Relaxed structures: P63/mmc PdTe(0001) on Pm-3n Nb3Au(111)

3 cells of PdTe(0001) on 1 of Nb3Au(111), with [01-10] along [10-1]; the film is strained by +1.9% and +1.9% in the plane and −1.9% along its normal. The learned potential PET-MAD placed the film on the substrate, for up to three pairs of terminations. DFT then relaxed up to 6 Å on each side of the interface, with the rest of the substrate held and the rest of the film rigid, and the same atoms of each slab alone.

The interface (8 Au, 24 Nb, 15 Pd and 15 Te atoms), relaxed in r2SCAN+rVV10:
62
Lattice="7.3587 0 0 -3.6793 6.3728 0 0 0 38.4" pbc="T T F"
Au -0.007 4.253 6.792
Nb 1.726 0.169 7.47
Nb 6.346 1.427 7.473
Nb 2.949 4.786 7.472
Au 3.676 2.122 7.98
Nb 0.849 2.538 8.806
Nb -1.915 4.368 8.807
Nb 1.059 5.843 8.806
Au 0.002 0 9.737
Nb 2.783 0.534 10.237
Nb 5.501 2.143 10.237
Nb 2.748 3.698 10.239
Au -0.002 4.245 11.022
Nb 5.471 0 11.816
Nb 0.944 1.63 11.819
Nb 4.62 4.74 11.819
Au 3.679 2.124 12.524
Nb -0.926 2.625 13.3
Nb 1.865 4.257 13.299
Nb -0.943 5.861 13.3
Au 0.001 0 14.039
Nb 4.635 0.527 14.744
Nb 1.823 2.095 14.75
Nb 4.585 3.75 14.746
Au 0.001 4.248 15.548
Nb 2.826 4.848 16.349
Nb 1.749 0.026 16.352
Nb 6.464 1.498 16.354
Au 3.684 2.126 16.843
Nb 0.997 2.666 17.768
Nb -1.865 4.177 17.768
Nb 0.877 5.904 17.769
Te 2.258 0.191 19.191
Te 6.073 1.863 19.198
Te 2.723 4.324 19.187
Pd 1.117 2.095 20.655
Pd -2.42 4.369 20.657
Pd 1.32 6.283 20.651
Te 0.01 4.256 22.018
Te 3.686 2.132 22.174
Te 0.005 0.005 22.287
Pd 4.873 0.002 23.486
Pd 1.254 2.167 23.488
Pd -2.428 4.223 23.487
Te 2.466 0.019 24.899
Te -1.213 2.143 24.899
Te 2.466 4.267 24.899
Pd 4.919 0.019 26.299
Pd 1.24 2.143 26.299
Pd -2.439 4.267 26.299
Te 0.017 0.022 27.707
Te 3.697 2.146 27.707
Te 0.017 4.27 27.707
Pd 4.924 0.022 29.029
Pd 1.245 2.146 29.029
Pd -2.434 4.27 29.029
Te 2.451 0.001 30.75
Te -1.228 2.126 30.75
Te 2.451 4.25 30.75
Pd 1.224 2.123 31.696
Pd 4.903 4.247 31.696
Pd 1.224 6.372 31.696

The strained slab of P63/mmc PdTe(0001) alone (15 Pd and 15 Te atoms), relaxed in r2SCAN+rVV10:
30
Lattice="7.3587 0 0 -3.6793 6.3728 0 0 0 25.6" pbc="T T F"
Te 2.46 0.005 6.697
Te -1.219 2.129 6.696
Te 2.46 4.254 6.696
Pd 4.91 0 7.897
Pd 1.23 2.125 7.897
Pd -2.449 4.248 7.897
Te 0.007 0.005 9.302
Te 3.687 2.129 9.302
Te 0.007 4.253 9.302
Pd 4.919 0.011 10.722
Pd 1.238 2.135 10.722
Pd -2.441 4.258 10.722
Te 2.467 0.019 12.117
Te -1.212 2.143 12.117
Te 2.467 4.267 12.117
Pd 4.92 0.019 13.517
Pd 1.24 2.143 13.517
Pd -2.439 4.267 13.517
Te 0.018 0.021 14.925
Te 3.697 2.146 14.925
Te 0.018 4.27 14.925
Pd 4.925 0.022 16.247
Pd 1.246 2.146 16.247
Pd -2.434 4.27 16.247
Te 2.452 0.001 17.968
Te -1.227 2.125 17.968
Te 2.452 4.25 17.968
Pd 1.225 2.123 18.914
Pd 4.904 4.247 18.914
Pd 1.225 6.372 18.914

The interface (8 Au, 24 Nb, 15 Pd and 15 Te atoms), relaxed in r2SCAN+rVV10:
62
Lattice="7.3587 0 0 -3.6793 6.3728 0 0 0 38.4" pbc="T T F"
Au -0.007 4.253 6.87
Nb 1.726 0.169 7.548
Nb 2.949 4.786 7.55
Nb 6.346 1.427 7.551
Au 3.676 2.122 8.058
Nb 0.849 2.538 8.884
Nb -1.915 4.368 8.884
Nb 1.059 5.843 8.884
Au 0.002 0 9.815
Nb 2.783 0.534 10.314
Nb 5.501 2.143 10.315
Nb 2.748 3.698 10.317
Au -0.002 4.245 11.1
Nb 5.471 0 11.894
Nb 0.944 1.63 11.897
Nb 4.62 4.74 11.897
Au 3.679 2.124 12.602
Nb -0.938 2.642 13.36
Nb 1.854 4.238 13.359
Nb -0.922 5.862 13.361
Au 7.356 0.001 14.084
Nb 4.578 0.549 14.918
Nb 1.87 2.133 14.922
Nb 4.592 3.691 14.915
Au -0.001 4.247 15.519
Nb -0.863 1.619 16.321
Nb 2.707 4.814 16.321
Nb -1.85 6.309 16.321
Au 3.682 2.122 17.254
Nb 1.015 2.865 17.8
Nb -1.706 4.06 17.8
Nb 0.689 5.816 17.799
Pd 6.187 1.531 18.948
Pd 2.938 4.596 18.948
Pd 1.908 0.239 18.951
Te 1.117 2.233 20.539
Te -2.305 4.279 20.544
Te 1.179 6.224 20.539
Pd 2.45 0.044 21.847
Pd 6.087 2.091 21.845
Pd 2.494 4.225 21.846
Te 0.002 0.017 23.302
Te 3.681 2.135 23.262
Te 0.004 4.265 23.387
Pd 2.453 0.019 24.678
Pd -1.226 2.143 24.678
Pd 2.453 4.268 24.678
Te 4.906 0.019 26.078
Te 1.226 2.143 26.078
Te -2.453 4.268 26.078
Pd 2.446 0.016 27.47
Pd -1.234 2.141 27.47
Pd 2.446 4.265 27.47
Te 0.004 0.024 28.909
Te 3.683 2.148 28.909
Te 0.004 4.272 28.909
Pd 2.452 0.025 30.306
Pd -1.227 2.149 30.306
Pd 2.452 4.273 30.306
Te 4.904 0.022 31.524
Te 1.224 2.146 31.524
Te -2.455 4.271 31.524

The strained slab of P63/mmc PdTe(0001) alone (15 Pd and 15 Te atoms), relaxed in r2SCAN+rVV10:
30
Lattice="7.3587 0 0 -3.6793 6.3728 0 0 0 25.6" pbc="T T F"
Te 6.104 2.106 6.725
Te 2.425 4.23 6.725
Te -1.254 6.354 6.725
Pd 3.651 2.104 7.736
Pd -0.028 4.228 7.735
Pd 3.651 6.352 7.735
Pd 6.097 2.093 9.31
Pd 2.417 4.217 9.31
Pd -1.263 6.34 9.31
Te 3.651 2.101 10.462
Te -0.029 4.225 10.462
Te 3.651 6.35 10.462
Pd 6.125 2.123 12.012
Pd 2.445 4.247 12.012
Pd -1.234 6.372 12.012
Te 1.219 2.123 13.412
Te 4.898 4.247 13.412
Te 1.219 6.372 13.412
Pd 6.117 2.121 14.804
Pd 2.438 4.245 14.804
Pd -1.241 6.369 14.804
Te 7.355 0.004 16.243
Te 3.676 2.128 16.243
Te -0.004 4.252 16.243
Pd 2.444 0.005 17.64
Pd 6.124 2.129 17.64
Pd 2.444 4.253 17.64
Te 4.896 0.002 18.858
Te 1.217 2.126 18.858
Te 4.896 4.251 18.858

The interface (8 Au, 24 Nb, 15 Pd and 15 Te atoms), relaxed in r2SCAN+rVV10:
62
Lattice="7.3587 0 0 -3.6793 6.3728 0 0 0 38.4" pbc="T T F"
Nb 1.691 0.19 7.173
Nb 6.349 1.379 7.176
Nb 2.992 4.811 7.173
Au 3.678 2.122 7.582
Nb 0.806 2.604 8.398
Nb -1.835 4.37 8.399
Nb 1.026 5.776 8.398
Au -3.676 6.372 9.424
Nb 2.798 0.535 9.871
Nb 5.494 2.152 9.871
Nb 2.742 3.686 9.873
Au -0.002 4.245 10.677
Nb 5.463 0.003 11.466
Nb 0.951 1.636 11.469
Nb 4.62 4.73 11.47
Au 3.679 2.124 12.171
Nb -0.928 2.65 12.932
Nb 1.844 4.238 12.931
Nb -0.916 5.847 12.933
Au 3.675 6.37 13.682
Nb 4.607 0.521 14.468
Nb 1.825 2.113 14.467
Nb 4.597 3.728 14.47
Au 0.001 4.245 15.144
Nb -0.956 1.664 15.887
Nb 2.712 4.712 15.889
Nb -1.763 6.362 15.887
Au 3.675 2.121 16.689
Nb 0.868 2.721 17.433
Nb -1.755 4.252 17.429
Nb 0.88 5.76 17.432
Au 3.675 6.371 17.885
Pd 2.504 0.475 18.728
Pd 5.681 1.929 18.724
Pd 2.845 3.955 18.725
Te -2.317 4.236 20.247
Te 1.179 2.249 20.25
Te 1.145 6.272 20.253
Pd 2.421 0.034 21.589
Pd 6.125 2.087 21.581
Pd 2.491 4.266 21.583
Te 0.008 0.013 23.025
Te 3.69 2.138 23.008
Te 0.011 4.261 23.105
Pd 2.464 0.009 24.411
Pd -1.215 2.134 24.411
Pd 2.464 4.258 24.411
Te 4.917 0.009 25.81
Te 1.238 2.134 25.81
Te -2.442 4.258 25.81
Pd 2.457 0.007 27.203
Pd -1.222 2.131 27.203
Pd 2.457 4.255 27.203
Te 0.015 0.014 28.642
Te 3.695 2.139 28.642
Te 0.015 4.263 28.642
Pd 2.463 0.015 30.038
Pd -1.216 2.139 30.038
Pd 2.463 4.263 30.038
Te 4.915 0.013 31.256
Te 1.236 2.137 31.256
Te -2.444 4.261 31.256
